Relaxed structures: GaAs/In0.75Ga0.25As0.1875P0.8125 on GaAs(001)

Each layer is strained to the substrate's lattice, and an alloy is one quasirandom cell.

A superlattice of the two layers (As28Ga30In18P20), relaxed in r2SCAN:
96
Lattice="7.9917 0 0 0 7.9917 0 0 0 34.8729" pbc="T T T"
Ga 4.008 3.999 0.744
Ga 7.977 3.999 0.733
Ga 3.998 7.987 0.681
Ga 7.989 7.987 0.679
As 1.995 3.999 2.131
As 1.997 7.987 2.1
As 5.994 7.989 2.107
As 5.995 3.997 2.157
Ga 1.997 1.992 3.524
Ga 5.994 1.987 3.537
Ga 1.997 5.998 3.531
Ga 5.994 6.003 3.541
As 0.003 1.992 4.946
As 3.992 1.993 4.945
As 0.002 5.997 4.949
As 3.993 5.997 4.948
Ga 0.001 0 6.36
Ga 3.994 0 6.36
Ga 0.001 3.994 6.358
Ga 3.995 3.994 6.359
As 1.997 -0.001 7.769
As 5.994 -0.001 7.767
As 1.997 3.994 7.778
As 5.994 3.994 7.777
Ga 1.997 1.989 9.186
Ga 5.994 1.99 9.186
Ga 1.997 6 9.186
Ga 5.994 6 9.186
As 0.001 1.983 10.601
As 3.995 1.982 10.598
As 0.001 6.006 10.602
As 3.995 6.007 10.598
Ga 0 -0.001 12.045
Ga 3.996 -0.001 12.042
Ga 0.003 3.994 11.987
Ga 3.992 3.994 11.98
As 2.002 3.993 13.392
As 5.989 3.993 13.374
As 2 0 13.471
As 5.992 -0.001 13.47
Ga 5.989 2.043 14.837
Ga 5.989 5.945 14.834
Ga 2.003 5.955 14.846
Ga 2.003 2.033 14.852
As 7.985 2.098 16.24
As 7.986 5.891 16.232
As 4.003 2.086 16.263
As 4.001 5.902 16.255
In 7.951 7.987 17.74
Ga 3.998 3.998 17.779
Ga 7.991 3.999 17.768
In 4.035 7.986 17.796
P 1.993 3.998 19.098
P 6 4.007 19.1
As 1.97 7.986 19.33
P 6.021 7.977 19.327
In 6.019 2.06 20.733
In 1.97 2.104 20.792
In 1.972 5.884 20.805
In 6.021 5.927 20.78
P 4.013 2.018 22.244
P 7.97 2.114 22.347
P 3.998 5.979 22.286
P 0 5.876 22.388
In 4.005 0.022 23.786
In 7.98 0.017 23.792
In 4.02 3.98 23.794
Ga 7.96 3.976 23.785
P 6.095 3.993 25.195
As 1.899 3.907 25.286
P 5.991 7.987 25.336
As 1.998 0.106 25.445
In 6.014 2.054 26.791
In 6.018 5.931 26.793
Ga 1.979 2.071 26.889
In 1.982 5.942 26.881
P 3.925 2.13 28.249
P 0.072 2.109 28.292
P 4.026 5.876 28.343
P 7.967 5.892 28.388
In 4.023 0.029 29.682
In 7.966 0.028 29.732
Ga 3.99 3.981 29.741
Ga 0.007 3.979 29.757
P 2.002 3.99 31.085
P 5.99 3.964 31.07
As 2.014 0.002 31.283
P 5.979 0.019 31.252
In 5.988 2.043 32.728
In 5.989 5.94 32.68
In 2.002 2.091 32.766
In 2.002 5.897 32.757
P 4.006 2.03 34.297
P 7.98 2.027 34.287
P 4.016 5.96 34.277
P 7.971 5.963 34.268
